Relaxed structures: P42/mnm IrO2(101) on R3m GeTe(11-20)

4 cells of IrO2(101) on 4 of GeTe(11-20), with [11-1] along [1-100]; the film is strained by +4.8% and +1.1% in the plane and −2.2% along its normal. The learned potential PET-MAD placed the film on the substrate, for up to three pairs of terminations. DFT then relaxed up to 6 Å on each side of the interface, with the rest of the substrate held and the rest of the film rigid, and the same atoms of each slab alone.

The strained slab of P42/mnm IrO2(101) alone (40 Ir and 80 O atoms), relaxed in r2SCAN+rVV10:
120
Lattice="-4.0385 6.0019 0 -13.2395 -6.0019 0 0 0 25.6" pbc="T T F"
O -12.99 -5.263 7.112
O -6.37 -2.262 7.112
O -9.171 -1.974 7.108
O -11.699 -0.761 7.112
O -14.5 -0.473 7.108
O -2.552 1.027 7.109
O -5.08 2.24 7.112
O -7.88 2.527 7.109
Ir -11.282 -4.895 7.822
Ir -7.905 -3.168 7.817
Ir -4.662 -1.894 7.822
Ir -13.234 -1.668 7.817
Ir -9.991 -0.394 7.823
Ir -1.285 -0.168 7.817
Ir -6.614 1.333 7.817
Ir -3.372 2.607 7.823
O -11.901 -3.119 8.509
O -14.704 -2.864 8.498
O -5.281 -0.118 8.509
O -8.085 0.137 8.498
O -10.61 1.383 8.509
O -13.414 1.638 8.498
O -3.99 4.383 8.509
O -6.794 4.639 8.498
O -7.386 -2.543 9.595
O -9.877 -1.205 9.598
O -12.715 -1.043 9.595
O -15.206 0.296 9.598
O -0.766 0.458 9.595
O -3.257 1.796 9.598
O -6.095 1.958 9.594
O -8.586 3.296 9.598
Ir -14.664 -3.797 10.282
Ir -11.369 -2.345 10.283
Ir -16.698 -0.844 10.283
Ir -8.045 -0.796 10.282
Ir -13.374 0.705 10.282
Ir -4.749 0.656 10.283
Ir -10.078 2.157 10.283
Ir -6.754 3.706 10.282
O -10.007 -3.611 11.039
O -12.836 -3.425 11.032
O -15.336 -2.111 11.039
O -3.387 -0.61 11.039
O -6.216 -0.424 11.032
O -8.716 0.89 11.039
O -11.546 1.077 11.032
O -4.926 4.078 11.032
O -8.053 -1.739 12.06
O -10.873 -1.539 12.05
O -13.382 -0.238 12.061
O -16.203 -0.038 12.05
O -1.433 1.262 12.06
O -4.254 1.462 12.05
O -6.762 2.763 12.061
O -9.583 2.963 12.05
Ir -12.842 -4.335 12.797
Ir -9.533 -2.836 12.797
Ir -14.863 -1.335 12.797
Ir -6.222 -1.334 12.797
Ir -11.551 0.167 12.797
Ir -2.914 0.165 12.797
Ir -8.243 1.665 12.797
Ir -4.931 3.168 12.797
O -11.021 -3.903 13.559
O -13.549 -2.646 13.56
O -4.401 -0.902 13.559
O -6.93 0.355 13.56
O -9.73 0.599 13.559
O -12.259 1.856 13.56
O -3.11 3.6 13.559
O -5.639 4.857 13.56
O -12.861 -5.241 14.573
O -6.242 -2.24 14.573
O -9.067 -2.051 14.573
O -11.571 -0.74 14.573
O -14.396 -0.55 14.573
O -2.447 0.95 14.573
O -4.951 2.261 14.573
O -7.777 2.45 14.573
Ir -11.026 -4.864 15.331
Ir -7.706 -3.324 15.331
Ir -4.406 -1.863 15.331
Ir -13.035 -1.823 15.331
Ir -9.735 -0.363 15.331
Ir -1.087 -0.323 15.331
Ir -6.416 1.178 15.331
Ir -3.116 2.638 15.331
O -11.667 -3.119 16.034
O -14.504 -2.973 16.034
O -5.047 -0.118 16.034
O -7.884 0.028 16.034
O -10.376 1.383 16.034
O -13.213 1.529 16.034
O -3.756 4.384 16.034
O -6.594 4.53 16.034
O -7.191 -2.548 17.108
O -9.708 -1.285 17.111
O -12.52 -1.048 17.108
O -15.037 0.215 17.111
O -0.571 0.453 17.108
O -3.089 1.716 17.111
O -5.9 1.953 17.108
O -8.418 3.216 17.111
Ir -14.414 -3.756 17.807
Ir -11.175 -2.497 17.806
Ir -16.505 -0.996 17.806
Ir -7.794 -0.755 17.807
Ir -4.556 0.504 17.806
Ir -13.123 0.746 17.807
Ir -9.885 2.005 17.806
Ir -6.503 3.747 17.807
O -12.697 -3.422 18.542
O -6.077 -0.421 18.542
O -11.406 1.079 18.542
O -4.787 4.08 18.542
O -9.9 -3.687 18.554
O -15.229 -2.186 18.554
O -3.28 -0.686 18.554
O -8.61 0.815 18.554
